Relaxed point defects in Bi3SbS6 (P21/m)

Each is one defect in a periodic cell, named by the atoms that it adds and removes. Nearby atoms may have rearranged, and its site needn't be the most stable one. Unless it was free, the lattice is the bulk crystal's, which may come from another functional.

One interstitial S atom (Bi18S37Sb6, charge +4), relaxed in r2SCAN+rVV10:
61
Lattice="-11.7041 0 -0.0161 3.5487 0 -11.1833 0 -11.8898 0" pbc="T T T"
Sb 1.164 -10.565 -11.127
Sb 1.146 -3.266 -11.107
Sb 1.42 -6.905 -11.039
S -3.747 -10.89 -10.46
S -3.717 -6.94 -10.488
S -3.729 -2.977 -10.459
S 2.682 -8.856 -9.983
S 2.682 -4.968 -9.965
Bi -1.998 -0.987 -9.48
Bi -1.922 -8.884 -9.413
Bi -1.927 -4.991 -9.412
S -7.268 -0.97 -9.375
S 2.406 -0.966 -9.434
S -0.088 -10.871 -8.953
S -0.045 -6.93 -8.936
S -0.101 -2.986 -8.937
S -6.653 -11.139 -8.356
S -6.659 -2.705 -8.381
S -6.374 -6.931 -8.311
Bi -8.902 -6.932 -7.454
Bi -9.318 -10.821 -7.224
Bi -9.313 -3.047 -7.236
S -2.85 -8.862 -6.75
S -2.845 -5.013 -6.752
S -2.998 -0.99 -6.736
Bi -5.589 -8.847 -6.484
Bi -5.583 -5.015 -6.493
Bi -5.65 -0.991 -6.113
S -8.35 -8.876 -5.709
S -8.349 -4.991 -5.715
S -8.568 -0.996 -5.723
S 0.249 -10.87 -5.439
S 0.264 -6.938 -5.436
S 0.252 -2.978 -5.445
Bi -2.502 -10.908 -4.798
Bi -2.398 -6.936 -4.783
Bi -2.494 -2.966 -4.793
S -5.372 -6.929 -4.697
S -5.266 -10.812 -4.455
S -5.256 -3.063 -4.458
Bi 0.793 -8.889 -3.663
Bi 0.796 -4.977 -3.675
Bi 0.791 -0.989 -3.717
S -1.758 -0.994 -2.997
S -1.714 -8.954 -2.925
S -1.709 -4.928 -2.932
S -7.77 -0.987 -2.607
S -8.005 -8.908 -2.279
S -7.999 -4.958 -2.286
Bi -6.071 -10.905 -1.701
Bi -6.329 -6.936 -1.741
Bi -6.062 -2.961 -1.702
S -10.69 -10.946 -1.253
S -10.784 -6.945 -1.279
S -10.677 -2.951 -1.296
S -4.218 -8.944 -0.718
S -4.211 -4.898 -0.723
S -4.359 -0.984 -0.739
Sb -9.046 -1.008 -0.504
Sb -9.438 -8.962 -0.193
Sb -9.448 -4.954 -0.214

One interstitial S atom (Bi18S37Sb6, charge -2), loosely relaxed in r2SCAN+rVV10:
61
Lattice="-11.7041 0 -0.0161 3.5487 0 -11.1833 0 -11.8898 0" pbc="T T T"
Sb 1.28 -10.813 -11.027
Sb 1.264 -6.862 -11.011
Sb 1.269 -2.892 -11.031
S -3.684 -2.967 -10.813
S -3.808 -10.884 -10.456
S -3.8 -6.943 -10.448
S 2.604 -4.927 -9.958
S 2.6 -0.959 -9.958
S 2.615 -8.882 -9.95
Bi -1.941 -8.919 -9.398
Bi -2.08 -4.89 -9.411
Bi -2.074 -1.06 -9.41
S -0.13 -10.914 -8.933
S -0.131 -6.894 -8.918
S -0.149 -2.96 -8.946
S -6.678 -2.975 -8.434
S -6.397 -10.806 -8.346
S -6.382 -7.015 -8.337
S -3.64 -2.98 -7.872
Bi -8.843 -10.907 -7.48
Bi -8.832 -6.915 -7.486
Bi -9.026 -2.968 -7.423
Bi -5.493 -4.882 -6.701
Bi -5.491 -1.076 -6.725
S -2.842 -8.925 -6.61
S -2.607 -5.497 -6.593
S -2.595 -0.46 -6.6
Bi -5.596 -8.926 -6.342
S -8.403 -8.919 -5.753
S -8.261 -4.951 -5.793
S -8.252 -0.998 -5.798
S 0.394 -2.979 -5.434
S 0.247 -10.847 -5.343
S 0.244 -6.995 -5.337
Bi -2.487 -2.972 -5.334
S -5.179 -2.961 -4.731
S -5.342 -11.017 -4.505
Bi -2.518 -10.814 -4.538
Bi -2.527 -7.026 -4.528
S -5.348 -6.831 -4.501
Bi 0.644 -4.973 -3.651
Bi 0.646 -1.003 -3.661
Bi 0.86 -8.928 -3.597
S -1.849 -4.821 -3.008
S -1.847 -1.145 -3.014
S -1.488 -8.931 -2.555
S -8.037 -4.993 -2.345
S -8.034 -0.964 -2.349
S -8.018 -8.922 -2.22
Bi -6.072 -2.958 -1.92
Bi -6.166 -10.911 -1.733
Bi -6.169 -6.899 -1.724
S -10.774 -2.991 -1.258
S -10.745 -10.962 -1.186
S -10.763 -6.914 -1.185
S -4.37 -8.918 -0.708
S -4.398 -4.934 -0.74
S -4.392 -1.012 -0.745
Sb -9.387 -4.992 -0.218
Sb -9.377 -1.05 -0.218
Sb -9.392 -8.973 -0.102

One interstitial S atom (Bi18S37Sb6, charge -4), relaxed in r2SCAN+rVV10:
61
Lattice="-11.7041 0 -0.0161 3.5487 0 -11.1833 0 -11.8898 0" pbc="T T T"
Sb -5.843 -5.207 -11.164
Sb 1.289 -3.048 -10.988
S -3.711 -3.087 -10.456
S -3.691 -10.974 -10.339
S -3.674 -7.135 -10.345
S 2.584 -8.957 -10.242
S 2.729 -1.099 -10.124
S 2.638 -5.036 -10.01
Bi -1.976 -5.008 -9.456
Bi -2.006 -1.074 -9.463
Bi -1.937 -9.052 -9.419
S -0.034 -7.009 -9.058
S 0.015 -11.081 -9.022
S -0.027 -3.062 -8.874
S -6.164 -10.911 -8.165
S -6.264 -6.87 -8.203
S -6.378 -2.933 -8.091
Bi -8.743 -10.811 -7.863
Bi -8.845 -7.048 -7.84
Bi -8.874 -2.938 -6.971
S -3.035 -4.734 -6.916
S -3.01 -8.797 -6.783
S -2.982 -0.78 -6.799
Bi -5.725 -8.864 -6.349
Bi -5.831 -4.744 -6.096
S -8.584 -8.948 -6.012
Bi -5.841 -1.045 -6.048
S -8.594 -5.49 -5.875
S -8.614 -0.459 -5.883
S 0.032 -6.707 -5.745
S 0.089 -10.663 -5.585
S 0.756 -2.826 -5.092
Bi -2.131 -2.815 -5.047
Bi -2.55 -6.693 -4.911
Bi -2.491 -10.797 -4.84
S -7.452 -2.988 -4.753
S -5.349 -10.799 -4.335
S -5.349 -6.911 -4.323
S -4.539 -2.902 -4.202
Bi 0.637 -8.752 -3.981
Bi 0.918 -5.049 -3.835
Bi 0.909 -0.659 -3.25
S -1.851 -8.624 -3.109
S -1.629 -4.807 -3.106
S -1.701 -0.912 -2.995
S -8.019 -9.011 -2.352
S -8.043 -1.035 -2.155
S -8.009 -5.184 -2.112
Bi -6.22 -3.036 -1.774
Bi -6.234 -11.025 -1.668
S -11.141 -10.356 -1.659
Bi -6.127 -7.037 -1.69
S -10.752 -3.503 -1.22
S -10.742 -6.986 -1.147
S -4.355 -5.01 -0.816
S -4.4 -1.137 -0.767
S -4.276 -9.063 -0.731
Sb -10.083 -1.301 -0.387
Sb -9.508 -9.013 -0.337
Sb -2.359 -10.883 -0.04
Sb -2.309 -6.903 -0.007

One interstitial S atom (Bi18S37Sb6, charge +3, atomic moments summing to 0.7 μB), loosely relaxed in r2SCAN+rVV10:
61
Lattice="-11.7041 0 -0.0161 3.5487 0 -11.1833 0 -11.8898 0" pbc="T T T"
Sb 1.135 -7.24 -11.172
Sb 1.313 -10.916 -11.055
Sb 1.13 -2.72 -11.059
S -3.834 -6.888 -10.536
S -3.746 -10.841 -10.425
S -3.847 -3.042 -10.432
S 2.632 -8.979 -10.023
S 2.584 -0.923 -9.951
S -7.189 -3.573 -9.786
S 2.766 -4.599 -9.715
Bi -1.993 -4.952 -9.499
Bi -1.925 -8.925 -9.387
Bi -2.069 -0.982 -9.419
S -0.154 -10.896 -8.951
S -0.021 -6.888 -8.981
S -0.153 -2.947 -8.914
S -6.435 -10.953 -8.25
S -6.396 -6.834 -8.242
S -6.572 -3.004 -7.961
Bi -8.945 -6.946 -7.476
Bi -8.97 -10.89 -7.449
Bi -9.36 -2.904 -7.132
S -2.864 -8.938 -6.819
S -2.994 -4.933 -6.777
S -2.954 -0.92 -6.721
Bi -5.641 -8.916 -6.558
Bi -5.658 -5.088 -6.224
Bi -5.655 -0.813 -6.239
S -8.396 -8.901 -5.771
S -8.543 -4.979 -5.713
S -8.483 -0.904 -5.64
S 0.211 -10.868 -5.503
S 0.265 -6.914 -5.541
S 0.203 -2.953 -5.435
Bi -2.459 -10.864 -4.773
Bi -2.431 -6.919 -4.839
Bi -2.603 -2.972 -4.781
S -5.334 -10.82 -4.472
S -5.233 -7.062 -4.454
S -5.286 -2.955 -4.376
Bi 0.808 -8.894 -3.816
Bi 0.759 -4.981 -3.744
Bi 0.735 -0.942 -3.694
S -1.681 -8.858 -2.964
S -1.777 -4.96 -3.006
S -1.797 -0.982 -2.965
S -7.871 -4.99 -2.532
S -8.013 -8.938 -2.298
S -7.979 -0.923 -2.324
Bi -6.095 -6.927 -1.789
Bi -6.27 -10.898 -1.72
Bi -6.12 -2.991 -1.712
S -10.677 -2.922 -1.503
S -10.821 -10.918 -1.323
S -10.73 -6.966 -1.299
S -4.207 -8.821 -0.763
S -4.376 -4.928 -0.777
S -4.349 -1.02 -0.694
Sb -9.1 -5.149 -0.399
Sb -9.476 -1.015 -0.316
Sb -9.477 -8.969 -0.242

One interstitial S atom (Bi18S37Sb6, charge +1, atomic moments summing to 0.7 μB), loosely relaxed in r2SCAN+rVV10:
61
Lattice="-11.7041 0 -0.0161 3.5487 0 -11.1833 0 -11.8898 0" pbc="T T T"
Sb 1.286 -6.966 -11.063
Sb 1.263 -10.862 -11.046
Sb 1.219 -2.913 -10.998
S -3.838 -6.896 -10.473
S -3.845 -3.007 -10.476
S -3.815 -10.96 -10.441
S 2.648 -8.906 -9.953
S 2.556 -5.031 -9.986
S 2.542 -0.874 -9.97
S -7.066 -3.09 -9.736
Bi -2.002 -8.932 -9.514
Bi -1.985 -4.983 -9.507
Bi -2.009 -0.991 -9.488
S -0.17 -10.87 -8.957
S -0.137 -6.976 -8.972
S -0.119 -2.987 -8.896
S -6.421 -10.941 -8.255
S -6.392 -6.815 -8.245
S -6.42 -2.963 -7.848
Bi -8.957 -10.86 -7.494
Bi -8.941 -6.898 -7.542
Bi -9.169 -2.916 -7.193
S -2.872 -8.909 -6.801
S -2.96 -4.977 -6.776
S -2.951 -0.92 -6.762
Bi -5.649 -8.893 -6.516
Bi -5.62 -5.115 -6.194
Bi -5.632 -0.767 -6.222
S -8.42 -8.879 -5.793
S -8.511 -4.991 -5.695
S -8.487 -0.888 -5.65
S 0.242 -10.878 -5.518
S 0.259 -6.931 -5.526
S 0.304 -2.95 -5.485
Bi -2.445 -10.855 -4.803
Bi -2.429 -6.939 -4.813
Bi -2.526 -2.959 -4.815
S -5.274 -10.753 -4.425
S -5.239 -7.071 -4.406
S -5.222 -2.927 -4.4
Bi 0.791 -8.901 -3.771
Bi 0.789 -4.986 -3.751
Bi 0.763 -0.936 -3.725
S -1.713 -8.898 -2.966
S -1.753 -4.933 -3.001
S -1.776 -0.998 -2.995
S -7.966 -4.953 -2.424
S -8.008 -1.015 -2.363
S -8.038 -8.954 -2.29
Bi -6.208 -10.911 -1.686
Bi -6.175 -6.958 -1.706
Bi -6.149 -2.992 -1.728
S -10.804 -7.009 -1.353
S -10.756 -2.985 -1.439
S -10.841 -10.916 -1.335
S -4.421 -8.925 -0.807
S -4.355 -4.954 -0.756
S -4.339 -1.021 -0.727
Sb -9.543 -8.967 -0.27
Sb -9.28 -5.018 -0.278
Sb -9.427 -1.087 -0.303

One interstitial S atom (Bi18S37Sb6, charge -1, atomic moments summing to 0.7 μB), loosely relaxed in r2SCAN+rVV10:
61
Lattice="-11.7041 0 -0.0161 3.5487 0 -11.1833 0 -11.8898 0" pbc="T T T"
Sb 1.312 -10.811 -11.031
Sb 1.284 -6.853 -11.01
Sb 1.313 -2.888 -11.046
S -3.743 -2.975 -10.755
S -3.785 -6.924 -10.454
S -3.818 -10.874 -10.444
S 2.628 -8.868 -9.953
S 2.628 -4.923 -9.957
S 2.63 -0.953 -9.963
Bi -2.014 -4.881 -9.457
Bi -2.013 -1.007 -9.502
Bi -1.952 -8.913 -9.44
S -0.107 -10.891 -8.952
S -0.12 -2.934 -8.972
S -0.132 -6.878 -8.931
S -6.633 -2.972 -8.397
S -6.428 -10.826 -8.325
S -6.376 -6.992 -8.292
S -3.559 -2.685 -7.786
Bi -8.888 -10.911 -7.459
Bi -8.844 -6.927 -7.473
Bi -9.015 -2.98 -7.434
Bi -5.561 -1.061 -6.673
S -2.837 -8.97 -6.629
S -2.661 -5.41 -6.624
Bi -5.531 -4.907 -6.586
S -2.572 -0.557 -6.636
Bi -5.602 -8.939 -6.363
S -8.28 -4.958 -5.774
S -8.295 -1.011 -5.78
S -8.402 -8.924 -5.742
S 0.266 -10.884 -5.375
S 0.244 -6.999 -5.38
S 0.368 -3.008 -5.443
Bi -2.465 -3.032 -5.089
S -5.202 -2.959 -4.653
Bi -2.532 -7.048 -4.627
S -5.312 -10.979 -4.46
Bi -2.511 -10.853 -4.531
S -5.347 -6.839 -4.519
Bi 0.68 -5.009 -3.671
Bi 0.713 -1.022 -3.689
Bi 0.853 -8.95 -3.647
S -1.838 -4.862 -3.002
S -1.787 -1.146 -2.974
S -1.551 -8.979 -2.65
S -8.06 -4.999 -2.344
S -8.046 -0.964 -2.329
S -8.036 -8.915 -2.247
Bi -6.133 -2.966 -1.895
Bi -6.172 -10.897 -1.734
Bi -6.182 -6.909 -1.716
S -10.787 -2.999 -1.259
S -10.763 -10.949 -1.213
S -10.792 -6.937 -1.226
S -4.384 -1.011 -0.81
S -4.374 -8.909 -0.724
S -4.402 -4.933 -0.738
Sb -9.412 -4.999 -0.222
Sb -9.4 -1.056 -0.203
Sb -9.414 -8.985 -0.14

Bi in place of one S atom (Bi19S35Sb6, charge +1), loosely relaxed in r2SCAN+rVV10:
60
Lattice="-11.7041 0 -0.0161 3.5487 0 -11.1833 0 -11.8898 0" pbc="T T T"
Sb -5.942 -8.878 -11.114
Sb 0.981 -10.665 -11.043
Sb 1.398 -6.851 -11.046
S -3.774 -10.896 -10.374
S -3.626 -3.036 -10.402
S -3.676 -6.794 -10.324
S 2.742 -0.593 -10.292
S 2.701 -4.929 -10.005
S 2.612 -8.849 -9.918
Bi -1.951 -0.985 -9.483
Bi -2.013 -8.859 -9.431
Bi -1.834 -4.929 -9.438
S -0.016 -6.936 -8.958
S 0.089 -2.825 -9.001
S -0.138 -10.85 -8.851
S -6.328 -2.987 -8.261
S -6.358 -10.854 -8.24
S -6.372 -6.953 -8.234
Bi -8.871 -10.889 -7.54
Bi -8.886 -6.95 -7.517
Bi -8.841 -3.015 -7.496
S -2.891 -5.029 -6.795
S -2.865 -0.993 -6.77
S -2.913 -8.949 -6.704
Bi -5.631 -4.97 -6.408
Bi -5.633 -0.998 -6.401
Bi -5.67 -8.932 -6.329
S -8.42 -4.94 -5.75
S -8.426 -1 -5.777
S -8.476 -8.942 -5.745
S 0.28 -3.041 -5.584
S 0.241 -10.92 -5.515
S 0.237 -6.96 -5.514
Bi -2.517 -10.935 -4.773
Bi -2.562 -6.953 -4.758
Bi -2.504 -3.013 -4.849
S -5.245 -2.968 -4.457
S -5.295 -10.931 -4.413
S -5.307 -6.924 -4.383
Bi 0.797 -1.072 -3.886
Bi 0.74 -8.899 -3.842
Bi 0.771 -4.97 -3.783
S -1.749 -8.928 -2.964
S -1.713 -4.959 -2.969
S -1.703 -1.1 -3.008
S -8.036 -1.027 -2.262
S -8.09 -4.953 -2.199
S -8.157 -8.914 -2.115
Bi -6.246 -10.866 -1.668
Bi -6.29 -6.909 -1.66
Bi -6.169 -2.983 -1.707
S -10.792 -3.069 -1.259
S -10.846 -6.984 -1.21
Bi -11.184 -11.143 -1.036
S -4.23 -4.879 -0.762
S -4.33 -0.951 -0.79
S -4.458 -8.874 -0.743
Sb -9.631 -5.037 -0.136
Sb -9.289 -1.305 -0.117
Sb -2.357 -2.989 -0.026

Bi in place of one S atom (Bi19S35Sb6, charge +3), loosely relaxed in r2SCAN+rVV10:
60
Lattice="-11.7041 0 -0.0161 3.5487 0 -11.1833 0 -11.8898 0" pbc="T T T"
Sb 1.265 -6.832 -10.92
Sb 1.311 -2.897 -10.942
S -3.871 -10.813 -10.408
S -4.046 -6.848 -10.417
S -3.839 -2.825 -10.359
Bi 0.418 -10.64 -10.165
S 2.626 -4.872 -9.871
S 2.613 -1.041 -9.887
S 2.476 -8.806 -9.79
Bi -2.215 -0.895 -9.455
Bi -1.869 -4.86 -9.382
Bi -2.117 -8.918 -9.331
S -0.181 -6.861 -8.851
S -0.184 -2.867 -8.894
S -6.359 -10.949 -8.16
S -6.481 -7 -8.162
S -6.408 -3.017 -8.168
Bi -8.861 -10.981 -7.483
Bi -8.943 -3.044 -7.498
Bi -9.002 -6.996 -7.434
S -2.957 -1.132 -6.721
S -2.947 -8.94 -6.646
S -2.892 -5.099 -6.557
Bi -5.706 -8.977 -6.295
Bi -5.806 -5.029 -6.322
Bi -5.685 -1.067 -6.303
S -8.478 -9.012 -5.714
S -8.475 -4.985 -5.684
S -8.461 -1.035 -5.724
S 0.238 -10.975 -5.592
S 0.197 -3.105 -5.479
S 0.164 -6.963 -5.435
Bi -2.539 -10.993 -4.918
Bi -2.566 -3.153 -4.771
Bi -2.602 -6.954 -4.655
S -5.254 -10.957 -4.37
S -5.313 -3.067 -4.352
S -5.356 -6.97 -4.328
Bi 0.932 -9 -3.937
Bi 0.978 -1.115 -3.933
Bi 0.751 -5.027 -3.701
S -1.608 -9.147 -2.864
S -1.777 -5.007 -2.874
S -1.616 -1.035 -2.932
S -8.002 -1.003 -2.258
S -8.108 -8.745 -2.24
S -8.019 -4.834 -2.174
Bi -6.245 -10.809 -1.709
Bi -6.263 -6.814 -1.675
Bi -6.137 -2.894 -1.692
S -10.462 -10.994 -1.614
Sb -1.18 -11.092 -1.31
S -10.798 -2.957 -1.297
S -10.846 -6.815 -1.141
S -4.413 -0.767 -0.653
S -4.38 -8.909 -0.604
S -4.417 -4.925 -0.639
Sb -9.417 -1.149 -0.17
Sb -9.318 -8.565 -0.056
Sb -9.522 -4.918 -0.09

Bi in place of one S atom (Bi19S35Sb6, charge +5), loosely relaxed in r2SCAN+rVV10:
60
Lattice="-11.7041 0 -0.0161 3.5487 0 -11.1833 0 -11.8898 0" pbc="T T T"
Sb -5.835 -8.663 -11.189
Sb 1.211 -7.054 -11.017
Sb 1.126 -2.763 -11.042
Sb -6.742 -4.968 -10.641
S -3.84 -10.901 -10.431
S -3.809 -7.081 -10.32
S -3.785 -2.829 -10.315
Bi 0.634 -10.864 -10.198
S 2.542 -8.906 -9.854
S 2.505 -0.965 -9.872
S 2.548 -4.977 -9.815
Bi -2.186 -8.889 -9.454
Bi -1.857 -4.958 -9.449
Bi -2.177 -1.02 -9.425
S -0.157 -6.939 -8.898
S -0.175 -2.965 -8.885
S -6.506 -6.96 -8.268
S -6.526 -2.976 -8.279
S -6.34 -10.908 -8.179
Bi -8.816 -10.918 -7.417
Bi -9.005 -6.951 -7.449
Bi -9.016 -3 -7.429
S -2.908 -8.851 -6.7
S -2.904 -1.082 -6.705
S -2.804 -4.96 -6.566
Bi -5.775 -4.965 -6.371
Bi -5.658 -8.925 -6.339
Bi -5.652 -1.004 -6.346
S -8.412 -8.946 -5.69
S -8.425 -4.975 -5.707
S -8.411 -1.018 -5.69
S 0.264 -10.892 -5.608
S 0.254 -6.873 -5.377
S 0.256 -3.033 -5.365
Bi -2.538 -10.906 -5.001
Bi -2.53 -6.827 -4.725
Bi -2.54 -3.102 -4.722
S -5.261 -10.914 -4.461
S -5.306 -6.887 -4.417
S -5.31 -3.042 -4.42
Bi 1.009 -8.929 -3.945
Bi 1.012 -0.973 -3.938
Bi 0.828 -4.959 -3.552
S -1.613 -9.018 -2.894
S -1.613 -0.92 -2.875
S -1.739 -4.965 -2.843
S -8.108 -8.846 -2.188
S -8.118 -1.06 -2.196
S -7.982 -4.949 -2.086
Bi -6.233 -6.831 -1.799
Bi -6.252 -3.069 -1.801
Bi -6.314 -10.882 -1.704
S -10.584 -10.929 -1.408
Sb -1.264 -10.906 -1.43
S -10.863 -6.899 -1.067
S -10.859 -3.048 -1.08
S -4.401 -4.945 -0.697
S -4.325 -9.023 -0.64
S -4.275 -0.876 -0.616
Sb -9.399 -1.272 -0.024

Bi in place of one S atom (Bi19S35Sb6, charge -1), loosely relaxed in r2SCAN+rVV10:
60
Lattice="-11.7041 0 -0.0161 3.5487 0 -11.1833 0 -11.8898 0" pbc="T T T"
Sb 1.263 -6.869 -10.994
Sb 1.285 -2.951 -10.997
Sb 1.18 -10.838 -10.935
S -3.763 -10.899 -10.401
S -3.705 -6.888 -10.406
S -3.718 -3.033 -10.407
S 2.61 -8.898 -9.88
S 2.661 -4.928 -9.928
S 2.633 -0.977 -9.877
Bi -1.994 -8.915 -9.469
Bi -1.952 -4.952 -9.469
Bi -1.986 -0.99 -9.473
S -0.072 -6.949 -8.909
S -0.068 -2.945 -8.915
S -0.161 -10.9 -8.798
S -6.373 -10.9 -8.235
S -6.399 -6.929 -8.219
S -6.389 -2.982 -8.218
Bi -8.892 -10.9 -7.504
Bi -8.937 -6.947 -7.468
Bi -8.932 -2.972 -7.494
S -2.894 -8.929 -6.771
S -2.951 -4.955 -6.816
S -2.901 -0.98 -6.776
Bi -5.653 -8.91 -6.381
Bi -5.669 -4.96 -6.369
Bi -5.647 -1 -6.384
S -8.431 -8.937 -5.73
S -8.449 -4.963 -5.729
S -8.434 -0.998 -5.739
S 0.234 -6.865 -5.586
S 0.243 -3.018 -5.587
S 0.28 -10.892 -5.547
Bi -2.502 -10.902 -4.802
Bi -2.463 -6.915 -4.831
Bi -2.475 -2.995 -4.826
S -5.25 -10.904 -4.413
S -5.259 -6.953 -4.418
S -5.253 -2.97 -4.418
Bi 0.792 -4.959 -3.878
Bi 0.838 -8.998 -3.776
Bi 0.844 -0.941 -3.837
S -1.711 -8.891 -3.017
S -1.718 -4.957 -3.002
S -1.701 -1.034 -3.021
S -8.017 -4.959 -2.264
S -8.021 -8.881 -2.229
S -8.033 -1.023 -2.226
Bi -6.195 -10.899 -1.663
Bi -6.149 -6.926 -1.685
Bi -6.158 -2.977 -1.684
Bi -11.248 -10.927 -1.322
S -10.808 -6.909 -1.268
S -10.795 -3.048 -1.267
S -4.343 -0.968 -0.758
S -4.328 -8.928 -0.746
S -4.252 -4.945 -0.734
Sb -9.496 -8.824 -0.171
Sb -9.485 -4.984 -0.211
Sb -9.493 -1.147 -0.161

Bi in place of one S atom (Bi19S35Sb6, charge +2, atomic moments summing to 0.7 μB), loosely relaxed in r2SCAN+rVV10:
60
Lattice="-11.7041 0 -0.0161 3.5487 0 -11.1833 0 -11.8898 0" pbc="T T T"
Sb 0.942 -10.677 -11.053
Sb -5.964 -8.828 -11.11
Sb 1.387 -6.86 -11.063
S -3.734 -2.978 -10.451
S -3.771 -10.902 -10.373
S -3.703 -6.797 -10.331
S 2.739 -0.568 -10.274
S 2.668 -4.932 -10.019
S 2.556 -8.834 -9.922
Bi -1.959 -0.967 -9.466
Bi -2.045 -8.872 -9.427
Bi -1.844 -4.946 -9.415
S -0.066 -6.892 -8.966
S 0.056 -2.843 -8.992
S -0.158 -10.854 -8.855
S -6.341 -2.937 -8.292
S -6.343 -10.837 -8.225
S -6.383 -6.941 -8.248
Bi -8.867 -10.888 -7.544
Bi -8.89 -6.927 -7.52
Bi -8.842 -2.999 -7.513
S -2.851 -1.004 -6.759
S -2.887 -8.94 -6.682
S -2.831 -5.111 -6.725
Bi -5.613 -4.972 -6.421
Bi -5.615 -0.971 -6.401
Bi -5.641 -8.923 -6.328
S -8.457 -8.923 -5.762
S -8.393 -4.92 -5.764
S -8.416 -0.993 -5.788
S 0.251 -10.928 -5.553
S 0.274 -3.048 -5.577
S 0.218 -6.944 -5.528
Bi -2.496 -10.944 -4.755
Bi -2.487 -3.021 -4.828
Bi -2.55 -6.981 -4.704
S -5.249 -2.972 -4.467
S -5.282 -10.907 -4.414
S -5.317 -6.871 -4.399
Bi 0.837 -8.905 -3.918
Bi 0.812 -1.066 -3.912
Bi 0.782 -4.981 -3.788
S -1.685 -1.1 -3.005
S -1.613 -9.023 -2.9
S -1.698 -4.953 -2.944
S -8.051 -1.018 -2.288
S -8.103 -4.959 -2.203
S -8.175 -8.915 -2.106
Bi -6.167 -2.977 -1.789
Bi -6.246 -10.861 -1.67
Bi -6.317 -6.915 -1.681
S -10.857 -6.983 -1.2
S -10.767 -3.08 -1.202
Bi -11.188 -11.158 -0.988
S -4.287 -4.851 -0.756
S -4.353 -0.952 -0.79
S -4.473 -8.872 -0.745
Sb -9.611 -5.074 -0.105
Sb -9.203 -1.409 -0.115
Sb -2.397 -3.029 -0.018

Bi in place of one S atom (Bi19S35Sb6, charge +4, atomic moments summing to 0.7 μB), loosely relaxed in r2SCAN+rVV10:
60
Lattice="-11.7041 0 -0.0161 3.5487 0 -11.1833 0 -11.8898 0" pbc="T T T"
Sb 1.199 -7.064 -10.993
Sb 1.125 -2.749 -11.019
Sb -6.728 -4.971 -10.653
S -3.841 -10.901 -10.434
S -3.865 -7.035 -10.349
S -3.829 -2.855 -10.342
Bi 0.498 -10.858 -10.145
S 2.501 -8.897 -9.822
S 2.559 -4.961 -9.821
S 2.483 -0.979 -9.839
Bi -2.193 -8.891 -9.428
Bi -1.888 -4.951 -9.448
Bi -2.185 -1.007 -9.409
S -0.178 -6.928 -8.883
S -0.19 -2.969 -8.877
S -6.498 -6.959 -8.257
S -6.503 -2.973 -8.268
S -6.335 -10.907 -8.187
Bi -9 -6.953 -7.459
Bi -9.002 -2.989 -7.455
Bi -8.821 -10.914 -7.439
S -2.907 -8.861 -6.684
S -2.908 -1.077 -6.695
S -2.815 -4.977 -6.58
Bi -5.773 -4.967 -6.356
Bi -5.657 -8.928 -6.334
Bi -5.655 -1.003 -6.341
S -8.415 -8.947 -5.699
S -8.43 -4.97 -5.716
S -8.414 -1.012 -5.704
S 0.266 -10.899 -5.606
S 0.254 -6.872 -5.385
S 0.26 -3.048 -5.386
Bi -2.524 -10.912 -4.959
Bi -2.517 -6.844 -4.716
Bi -2.518 -3.098 -4.733
S -5.261 -10.913 -4.449
S -5.301 -6.898 -4.41
S -5.297 -3.032 -4.416
Bi 0.993 -8.934 -3.936
Bi 0.997 -0.988 -3.936
Bi 0.831 -4.963 -3.561
S -1.596 -9.033 -2.907
S -1.597 -0.931 -2.911
S -1.732 -4.965 -2.844
S -8.079 -8.831 -2.215
S -8.085 -1.069 -2.22
S -7.969 -4.941 -2.13
Bi -6.238 -6.824 -1.774
Bi -6.244 -3.063 -1.784
Bi -6.292 -10.882 -1.701
S -10.497 -10.932 -1.495
Sb -1.21 -10.926 -1.362
S -10.866 -6.897 -1.078
S -10.856 -3.049 -1.094
S -4.395 -4.943 -0.684
S -4.339 -9.017 -0.613
S -4.301 -0.869 -0.602
Sb -9.373 -1.272 -0.056
Sb -9.354 -8.655 -0.04

Sb in place of one Bi atom (Bi17S36Sb7, charge +2), relaxed in r2SCAN+rVV10:
60
Lattice="-11.7041 0 -0.0161 3.5487 0 -11.1833 0 -11.8898 0" pbc="T T T"
Sb 1.313 -10.868 -11.015
Sb 1.321 -6.872 -10.974
Sb 1.309 -2.957 -10.97
S -3.782 -10.901 -10.455
S -3.829 -6.921 -10.445
S -3.835 -2.991 -10.449
S 2.657 -8.905 -9.933
S 2.673 -4.929 -9.906
S 2.655 -0.96 -9.933
Bi -1.956 -8.916 -9.521
Bi -1.989 -4.957 -9.527
Bi -1.957 -0.991 -9.517
S -0.118 -10.895 -8.941
S -0.103 -6.925 -8.921
S -0.105 -2.971 -8.913
S -6.357 -10.897 -8.227
S -6.387 -6.982 -8.186
S -6.384 -2.915 -8.18
Bi -8.863 -10.899 -7.539
Bi -8.919 -6.957 -7.42
Bi -8.92 -2.96 -7.418
S -2.896 -4.978 -6.758
S -2.814 -0.797 -6.652
S -2.808 -9.118 -6.641
Bi -5.655 -8.917 -6.356
Bi -5.675 -4.959 -6.373
Bi -5.66 -0.989 -6.35
S -8.438 -8.978 -5.698
S -8.438 -4.964 -5.704
S -8.441 -0.942 -5.699
S 0.124 -10.896 -5.513
S 0.272 -6.955 -5.467
S 0.285 -2.952 -5.473
Sb -2.409 -10.91 -4.878
Bi -2.523 -6.918 -4.807
Bi -2.519 -3.008 -4.822
S -5.264 -6.932 -4.425
S -5.249 -2.983 -4.424
S -4.847 -10.897 -4.334
Bi 0.783 -8.931 -3.763
Bi 0.766 -4.957 -3.753
Bi 0.775 -0.985 -3.768
S -1.849 -9.157 -3.138
S -1.853 -0.784 -3.141
S -1.776 -4.955 -2.978
S -8.079 -8.919 -2.276
S -8.076 -4.958 -2.297
S -8.08 -1 -2.28
Bi -6.211 -10.901 -1.675
Bi -6.216 -6.93 -1.7
Bi -6.214 -2.974 -1.698
S -10.837 -10.923 -1.277
S -10.852 -6.991 -1.311
S -10.85 -2.971 -1.303
S -4.365 -4.951 -0.759
S -4.388 -8.923 -0.746
S -4.384 -0.985 -0.738
Sb -9.513 -8.958 -0.211
Sb -9.463 -4.997 -0.222
Sb -9.501 -1.039 -0.212
